Relaxed surfaces of FePtSb6 (Pn-3)

Miller indices refer to the conventional cell with roughly a = 9.2 Å. A slab's termination, or an adsorbate's site, needn't be the most stable one. Unless it was free, the lattice is the bulk crystal's, which may come from another functional.

A (100) slab (8 Fe, 8 Pt and 48 Sb atoms), relaxed in r2SCAN with the first 32 atoms held:
64
Lattice="9.2348 0 0 0 9.2348 0 0 0 31.4018" pbc="T T F"
Sb 2.224 5.428 11.757
Sb 8.359 6.841 11.822
Sb 5.493 7.011 11.822
Sb 2.394 8.424 11.757
Pt 0 0 12.633
Fe 4.617 0 12.633
Fe 0 4.617 12.633
Pt 4.617 4.617 12.633
Sb 3.741 2.224 13.444
Sb 0.876 2.394 13.444
Sb 6.841 0.811 13.509
Sb 7.011 3.807 13.509
Sb 0.811 5.493 14.857
Sb 3.807 8.359 14.857
Sb 3.807 5.493 15.027
Sb 0.811 8.359 15.027
Sb 7.011 0.811 16.375
Sb 0.876 2.224 16.44
Sb 3.741 2.394 16.44
Sb 6.841 3.807 16.375
Fe 0 0 17.251
Pt 4.617 0 17.251
Pt 0 4.617 17.251
Fe 4.617 4.617 17.251
Sb 2.394 5.428 18.127
Sb 5.493 6.841 18.062
Sb 8.359 7.011 18.062
Sb 2.224 8.424 18.127
Sb 8.424 0.876 19.474
Sb 5.428 3.741 19.474
Sb 5.428 0.876 19.644
Sb 8.424 3.741 19.644
Sb 6.997 0.812 7.191
Sb 6.855 3.805 7.191
Sb 0.923 2.221 7.554
Sb 3.694 2.396 7.554
Fe 9.151 0.071 8.14
Fe 4.701 4.547 8.14
Pt 4.66 0.056 8.157
Pt 9.192 4.561 8.157
Sb 2.393 5.461 8.788
Sb 5.491 6.848 8.818
Sb 8.361 7.004 8.818
Sb 2.224 8.391 8.788
Sb 8.389 0.872 10.285
Sb 5.464 3.745 10.285
Sb 5.469 0.887 10.478
Sb 8.383 3.731 10.478
Sb 2.241 5.458 21.026
Sb 2.376 8.394 21.026
Sb 8.353 6.847 21.081
Sb 5.499 7.005 21.081
Pt 9.223 0.002 21.862
Fe 0.009 4.648 21.911
Pt 4.629 4.616 21.862
Fe 4.608 9.204 21.911
Sb 3.644 2.211 22.308
Sb 0.973 2.407 22.308
Sb 6.836 0.898 22.726
Sb 7.016 3.72 22.726
Sb 0.95 5.65 24.006
Sb 3.667 8.202 24.006
Sb 3.834 5.328 24.332
Sb 0.783 8.524 24.332

A (100) slab (8 Fe, 8 Pt and 48 Sb atoms), relaxed in r2SCAN:
64
Lattice="9.2348 0 0 0 9.2348 0 0 0 32.5796" pbc="T T F"
Sb 5.337 2.228 7.681
Sb 8.516 2.39 7.681
Sb 2.228 5.445 8.468
Sb 2.389 8.407 8.468
Sb 8.31 6.838 8.762
Sb 5.542 7.014 8.762
Fe 4.597 0.056 9.334
Fe 0.02 4.561 9.334
Pt 0.007 0.069 9.354
Pt 4.61 4.548 9.354
Sb 6.844 0.834 10.184
Sb 7.008 3.783 10.184
Sb 3.711 2.219 10.275
Sb 0.906 2.398 10.275
Sb 0.83 5.486 11.56
Sb 3.787 8.366 11.56
Sb 3.8 5.486 11.742
Sb 0.818 8.366 11.742
Sb 7.01 0.806 13.096
Sb 6.842 3.811 13.096
Sb 0.872 2.22 13.267
Sb 3.745 2.397 13.267
Fe 4.617 4.622 13.988
Pt 9.232 4.619 13.988
Fe 0 9.23 13.988
Pt 4.621 9.233 13.988
Sb 5.494 6.843 14.786
Sb 8.358 7.009 14.786
Sb 2.393 5.439 14.853
Sb 2.225 8.414 14.853
Sb 8.411 0.871 16.2
Sb 5.441 3.746 16.2
Sb 5.441 0.871 16.379
Sb 8.411 3.746 16.379
Sb 2.225 5.439 17.727
Sb 2.393 8.414 17.727
Sb 8.358 6.843 17.794
Sb 5.494 7.009 17.794
Fe 0 4.622 18.591
Pt 4.621 4.619 18.591
Fe 4.617 9.23 18.591
Pt 9.232 9.233 18.591
Sb 3.745 2.22 19.313
Sb 0.872 2.397 19.313
Sb 6.842 0.806 19.483
Sb 7.01 3.811 19.483
Sb 0.818 5.486 20.837
Sb 3.8 8.366 20.837
Sb 3.787 5.486 21.02
Sb 0.83 8.366 21.02
Sb 0.906 2.219 22.304
Sb 3.711 2.398 22.304
Sb 7.008 0.834 22.396
Sb 6.844 3.783 22.396
Fe 0.02 0.056 23.246
Pt 4.61 0.069 23.225
Pt 0.007 4.548 23.225
Fe 4.597 4.561 23.246
Sb 5.542 6.838 23.817
Sb 8.31 7.014 23.817
Sb 2.389 5.445 24.112
Sb 2.228 8.407 24.112
Sb 8.516 2.228 24.898
Sb 5.337 2.39 24.898

A (110) slab (8 Fe, 8 Pt and 48 Sb atoms), relaxed in r2SCAN with the first 22 atoms held:
64
Lattice="9.2348 0 0 0 13.06 0 0 0 26.3869" pbc="T T F"
Pt 0 3.265 11.524
Fe 4.617 3.265 11.524
Pt 0 9.795 11.524
Fe 4.617 9.795 11.524
Sb 3.807 1.073 12.477
Sb 5.428 7.603 12.477
Sb 0.811 0.953 12.597
Sb 8.424 7.483 12.597
Sb 6.841 3.219 12.717
Sb 2.394 9.749 12.717
Sb 3.741 4.264 13.67
Sb 5.493 10.794 13.67
Sb 0.876 4.384 13.79
Sb 8.359 10.914 13.79
Sb 7.011 1.193 14.743
Sb 2.224 7.723 14.743
Fe 0 0 14.789
Pt 4.617 0 14.789
Sb 7.011 5.337 14.835
Fe 0 6.53 14.789
Pt 4.617 6.53 14.789
Sb 2.224 11.867 14.835
Sb 8.321 4.462 7.236
Sb 0.914 10.992 7.236
Sb 5.434 4.343 7.252
Sb 3.801 10.873 7.252
Sb 2.248 1.206 8.263
Sb 6.987 7.736 8.263
Fe 0.083 0.016 8.408
Fe 9.151 6.546 8.408
Pt 4.599 0.034 8.476
Sb 2.174 5.692 8.517
Pt 4.636 6.564 8.476
Sb 7.061 12.222 8.517
Sb 8.387 2.233 9.184
Sb 0.847 8.763 9.184
Sb 5.523 2.331 9.359
Sb 3.712 8.861 9.359
Sb 2.388 3.41 10.279
Sb 6.847 9.94 10.279
Sb 8.396 5.549 10.461
Sb 0.839 12.079 10.461
Sb 5.484 5.41 10.623
Sb 3.751 11.94 10.623
Sb 0.911 2.114 15.708
Sb 8.324 8.644 15.708
Sb 3.745 2.252 15.855
Sb 5.49 8.782 15.855
Sb 6.841 3.31 16.942
Sb 2.394 9.84 16.942
Sb 0.83 5.654 17.049
Sb 8.405 12.184 17.049
Sb 3.805 5.537 17.177
Sb 5.429 12.067 17.177
Pt 0.071 3.206 17.906
Fe 4.518 3.19 17.939
Fe 4.716 9.72 17.939
Pt 9.164 9.736 17.906
Sb 2.391 3.181 18.983
Sb 6.843 9.711 18.983
Sb 5.492 1.163 19.127
Sb 3.742 7.693 19.127
Sb 8.416 1.051 19.197
Sb 0.819 7.581 19.197

A (301) slab (16 Fe, 16 Pt and 96 Sb atoms), relaxed in r2SCAN:
128
Lattice="9.2348 0 0 0 29.203 0 0 0 28.1359" pbc="T T F"
Sb 6.809 1.354 7.26
Fe 4.723 1.463 8.393
Pt 9.063 1.493 8.427
Sb 2.341 1.941 9.119
Sb 6.973 6.925 9.104
Sb 0.788 11.757 9.084
Sb 5.489 26.211 9.147
Sb 8.418 26.209 9.052
Sb 2.244 21.47 9.191
Sb 3.697 11.78 9.296
Sb 5.457 3.37 9.701
Sb 8.301 3.588 9.732
Pt 4.637 5.879 9.791
Fe 9.14 5.919 9.764
Sb 0.924 8.122 9.869
Sb 3.77 17.939 9.889
Sb 0.875 18.01 9.881
Fe 0.09 20.42 9.885
Pt 4.573 20.472 9.942
Sb 8.327 22.677 9.902
Sb 2.199 4.796 9.952
Sb 3.655 8.258 10.029
Sb 5.581 22.862 9.972
Sb 5.468 29.017 10.017
Sb 6.83 9.675 10.105
Sb 3.835 14.59 10.089
Sb 2.403 24.196 10.19
Sb 8.397 28.89 10.182
Sb 0.938 14.41 10.283
Sb 7.047 19.728 10.38
Fe 4.625 10.257 11.098
Fe 4.617 24.809 11.13
Pt 9.213 10.242 11.156
Pt 0.01 24.783 11.204
Sb 2.235 1.058 11.872
Sb 7.014 15.721 11.86
Sb 8.409 6.001 12.069
Sb 2.381 10.795 12.185
Sb 0.856 20.514 12.186
Sb 6.846 25.38 12.198
Sb 5.497 5.95 12.257
Sb 8.376 2.355 12.45
Sb 3.742 20.469 12.405
Sb 5.503 2.517 12.535
Fe 0.011 29.188 12.539
Sb 5.488 12.101 12.616
Pt 4.634 14.62 12.632
Fe 9.214 14.616 12.589
Sb 0.865 16.965 12.613
Sb 3.748 26.681 12.606
Pt 4.626 29.196 12.556
Sb 8.342 12.256 12.665
Sb 3.746 17.125 12.692
Sb 0.885 26.832 12.666
Sb 2.393 3.932 12.752
Sb 5.489 8.724 12.978
Sb 6.856 18.512 12.987
Sb 3.794 23.285 13.032
Sb 8.405 8.653 13.176
Sb 2.229 13.574 13.169
Sb 0.826 23.203 13.225
Sb 7.017 28.179 13.196
Pt 0.016 4.383 13.974
Fe 4.617 4.391 13.971
Pt 0.016 18.979 14.162
Fe 4.617 18.971 14.165
Sb 0.826 0.159 14.91
Sb 7.017 24.386 14.94
Sb 2.229 9.788 14.967
Sb 8.405 14.709 14.96
Sb 3.794 0.078 15.103
Sb 6.856 4.85 15.149
Sb 5.489 14.639 15.158
Sb 3.746 6.237 15.444
Sb 2.393 19.431 15.384
Sb 0.865 6.397 15.523
Pt 4.634 8.743 15.504
Fe 9.214 8.746 15.547
Sb 8.342 11.106 15.471
Sb 5.488 11.262 15.52
Sb 0.885 25.733 15.47
Sb 3.748 25.884 15.53
Sb 5.503 20.845 15.601
Fe 0.011 23.377 15.597
Pt 4.626 23.37 15.58
Sb 3.742 2.894 15.731
Sb 8.376 21.007 15.686
Sb 5.497 17.412 15.878
Sb 6.846 27.185 15.938
Sb 0.856 2.848 15.95
Sb 2.381 12.567 15.951
Sb 8.409 17.361 16.066
Sb 7.014 7.642 16.276
Sb 2.235 22.304 16.264
Pt 0.01 27.782 16.932
Fe 4.625 13.106 17.038
Pt 9.213 13.12 16.98
Fe 4.617 27.756 17.006
Sb 7.047 3.634 17.756
Sb 0.938 8.952 17.853
Sb 2.403 28.369 17.946
Sb 3.835 8.773 18.047
Sb 6.83 13.687 18.03
Sb 8.397 23.675 17.954
Sb 3.655 15.104 18.107
Sb 5.468 23.548 18.119
Sb 5.581 0.501 18.164
Sb 8.327 0.685 18.234
Pt 4.573 2.89 18.194
Sb 3.77 5.424 18.247
Sb 2.199 18.566 18.184
Fe 0.09 2.942 18.251
Sb 0.875 5.353 18.255
Sb 0.924 15.24 18.267
Pt 4.637 17.483 18.345
Fe 9.14 17.443 18.372
Sb 8.301 19.775 18.403
Sb 5.457 19.992 18.435
Sb 3.697 11.582 18.839
Sb 2.244 1.892 18.945
Sb 6.973 16.438 19.032
Sb 2.341 21.422 19.017
Sb 5.489 26.354 18.989
Sb 0.788 11.606 19.052
Sb 8.418 26.356 19.084
Fe 4.723 21.899 19.743
Pt 9.063 21.87 19.708
Sb 6.809 22.008 20.876

A (201) slab (12 Fe, 12 Pt and 72 Sb atoms), relaxed in r2SCAN with the first 38 atoms held:
96
Lattice="9.2348 0 0 0 20.6496 0 0 0 27.5001" pbc="T T F"
Sb 2.394 14.121 11.27
Sb 2.394 0.334 11.497
Sb 5.428 18.872 11.948
Sb 7.011 5.247 11.995
Sb 5.493 1.626 12.071
Sb 8.359 1.778 12.147
Sb 8.424 18.796 12.1
Fe 0 4.13 12.416
Pt 4.617 4.13 12.416
Pt 0 14.455 12.416
Fe 4.617 14.455 12.416
Sb 0.876 6.481 12.685
Sb 0.811 10.114 12.732
Sb 2.224 3.013 12.837
Sb 3.741 6.634 12.761
Sb 3.807 10.038 12.884
Sb 6.841 7.926 13.335
Sb 6.841 14.788 13.562
Sb 3.807 12.677 14.013
Sb 3.741 16.081 14.136
Sb 2.224 19.702 14.06
Sb 0.811 12.601 14.165
Sb 0.876 16.233 14.212
Pt 0 8.26 14.481
Fe 4.617 8.26 14.481
Fe 0 18.585 14.481
Pt 4.617 18.585 14.481
Sb 8.359 0.287 14.75
Sb 5.493 0.439 14.826
Sb 8.424 3.919 14.797
Sb 5.428 3.843 14.949
Sb 7.011 17.468 14.902
Sb 2.394 1.731 15.4
Sb 2.394 8.593 15.627
Sb 5.428 6.482 16.078
Sb 7.011 13.507 16.125
Sb 8.424 6.406 16.23
Sb 5.493 9.886 16.201
Sb 2.433 6.234 7.375
Sb 6.986 17.648 7.903
Sb 5.43 14.042 8.033
Sb 8.312 14.182 8.058
Fe 9.157 16.523 8.425
Sb 0.828 1.736 8.466
Pt 0.165 6.205 8.547
Fe 4.533 6.176 8.509
Pt 4.65 16.545 8.466
Sb 3.754 1.692 8.571
Sb 0.912 18.743 8.776
Sb 2.189 15.722 8.85
Sb 3.651 18.917 8.869
Sb 6.83 20.21 9.274
Sb 6.897 6.544 9.383
Sb 3.779 4.319 9.875
Sb 2.255 11.434 9.883
Sb 0.845 4.183 10.031
Sb 3.786 7.863 10.075
Sb 0.94 8.063 10.146
Fe 4.615 0.008 10.324
Pt 4.609 10.348 10.44
Fe 0.086 10.365 10.449
Pt 0 20.644 10.361
Sb 7.037 9.243 10.635
Sb 8.369 12.662 10.604
Sb 5.503 12.814 10.688
Sb 8.377 16.267 10.695
Sb 5.478 16.189 10.885
Sb 8.365 10.027 16.276
Pt 0.003 2.072 16.54
Pt 4.611 12.358 16.527
Fe 4.622 2.07 16.582
Fe 0.012 12.347 16.554
Sb 0.913 14.656 16.74
Sb 3.744 14.831 16.827
Sb 0.827 18.446 16.888
Sb 3.793 18.367 17.045
Sb 2.216 11.18 17.12
Sb 6.848 16.205 17.535
Sb 6.835 2.514 17.634
Sb 3.662 3.796 18.071
Sb 2.189 6.992 18.082
Sb 0.913 3.967 18.161
Sb 3.762 0.336 18.302
Sb 0.833 0.277 18.388
Pt 4.648 6.17 18.5
Fe 9.162 6.209 18.517
Pt 0.084 16.395 18.484
Fe 4.521 16.376 18.508
Sb 8.357 8.595 18.837
Sb 5.461 8.686 18.877
Sb 8.288 12.249 18.907
Sb 6.997 5.06 19.048
Sb 5.371 12.091 19.09
Sb 2.404 16.74 19.519
Sb 5.528 14.803 20.178
Sb 8.438 14.746 20.365

A (100) slab (16 Fe, 16 Pt and 96 Sb atoms), relaxed in r2SCAN:
128
Lattice="9.2348 0 0 0 18.4696 0 0 0 32.9196" pbc="T T F"
Sb 8.464 0.729 7.083
Sb 5.388 3.888 7.083
Sb 5.569 1.01 7.382
Sb 8.283 3.607 7.382
Sb 2.217 5.507 8.687
Sb 2.366 8.42 8.714
Sb 2.252 14.667 8.714
Sb 2.4 17.58 8.687
Sb 5.55 7.053 9.043
Sb 8.302 16.034 9.043
Sb 8.285 6.866 9.066
Sb 5.568 16.221 9.066
Fe 4.613 0 9.477
Fe 0.005 4.617 9.477
Pt 4.598 4.634 9.542
Pt 0.019 18.453 9.542
Pt 0.031 9.183 9.68
Fe 4.529 9.175 9.661
Fe 0.089 13.912 9.661
Pt 4.587 13.904 9.68
Sb 6.829 10.086 10.238
Sb 7.023 13.001 10.238
Sb 3.735 2.23 10.313
Sb 0.882 2.388 10.313
Sb 3.745 11.465 10.326
Sb 0.873 11.622 10.326
Sb 6.857 0.826 10.354
Sb 6.995 3.791 10.354
Sb 0.846 5.465 11.748
Sb 3.771 17.622 11.748
Sb 3.777 8.354 11.81
Sb 0.841 14.733 11.81
Sb 3.802 5.487 11.943
Sb 0.815 17.6 11.943
Sb 0.85 8.332 12
Sb 3.768 14.755 12
Sb 7.003 10.043 13.164
Sb 6.849 13.044 13.164
Sb 7.008 0.817 13.265
Sb 0.874 2.225 13.329
Sb 3.743 2.392 13.329
Sb 6.845 3.801 13.265
Sb 0.869 11.457 13.324
Sb 3.749 11.629 13.324
Pt 4.623 0.009 14.154
Fe 9.232 0.006 14.151
Fe 4.62 4.612 14.151
Pt 9.23 4.609 14.154
Pt 4.627 9.243 14.161
Fe 9.221 9.233 14.153
Pt 9.225 13.844 14.161
Fe 4.631 13.854 14.153
Sb 2.392 5.431 15.017
Sb 5.492 6.843 14.964
Sb 8.353 7.009 14.962
Sb 2.223 8.438 15.043
Sb 2.394 14.649 15.043
Sb 5.499 16.078 14.962
Sb 8.36 16.244 14.964
Sb 2.226 17.656 15.017
Sb 8.422 0.878 16.374
Sb 5.431 3.739 16.374
Sb 8.407 10.112 16.363
Sb 5.445 12.975 16.363
Sb 5.431 10.113 16.546
Sb 8.422 12.974 16.546
Sb 5.445 0.878 16.557
Sb 8.407 3.74 16.557
Sb 2.223 5.415 17.877
Sb 2.392 8.421 17.903
Sb 2.226 14.666 17.903
Sb 2.394 17.672 17.877
Sb 8.353 6.843 17.957
Sb 5.492 7.009 17.956
Sb 8.36 16.078 17.956
Sb 5.499 16.244 17.957
Fe 4.631 -0.002 18.767
Pt 9.225 0.008 18.758
Pt 4.627 4.61 18.758
Fe 9.221 4.619 18.767
Fe 4.62 9.241 18.769
Pt 9.23 9.243 18.766
Pt 4.623 13.843 18.766
Fe 9.232 13.846 18.769
Sb 3.749 2.223 19.595
Sb 0.869 2.395 19.595
Sb 3.743 11.46 19.591
Sb 0.874 11.627 19.591
Sb 6.845 10.052 19.654
Sb 7.008 13.035 19.654
Sb 6.849 0.808 19.755
Sb 7.003 3.809 19.755
Sb 0.85 5.521 20.92
Sb 3.768 17.566 20.92
Sb 3.802 8.365 20.977
Sb 0.815 14.722 20.977
Sb 3.777 5.498 21.11
Sb 0.841 17.589 21.11
Sb 0.846 8.387 21.171
Sb 3.771 14.7 21.171
Sb 0.873 2.23 22.594
Sb 3.745 2.387 22.594
Sb 6.995 10.061 22.565
Sb 0.882 11.464 22.606
Sb 3.735 11.623 22.606
Sb 6.857 13.026 22.565
Sb 7.023 0.851 22.682
Sb 6.829 3.766 22.682
Pt 0.031 4.67 23.239
Pt 4.587 18.417 23.239
Fe 4.529 4.677 23.258
Fe 0.089 18.41 23.258
Fe 0.005 9.235 23.442
Pt 4.598 9.218 23.377
Pt 0.019 13.869 23.377
Fe 4.613 13.852 23.442
Sb 5.55 6.8 23.877
Sb 8.285 6.986 23.853
Sb 5.568 16.101 23.853
Sb 8.302 16.287 23.877
Sb 2.366 5.432 24.206
Sb 2.217 8.345 24.232
Sb 2.4 14.742 24.232
Sb 2.252 17.655 24.206
Sb 8.283 10.245 25.537
Sb 5.569 12.842 25.537
Sb 5.388 9.964 25.836
Sb 8.464 13.123 25.836
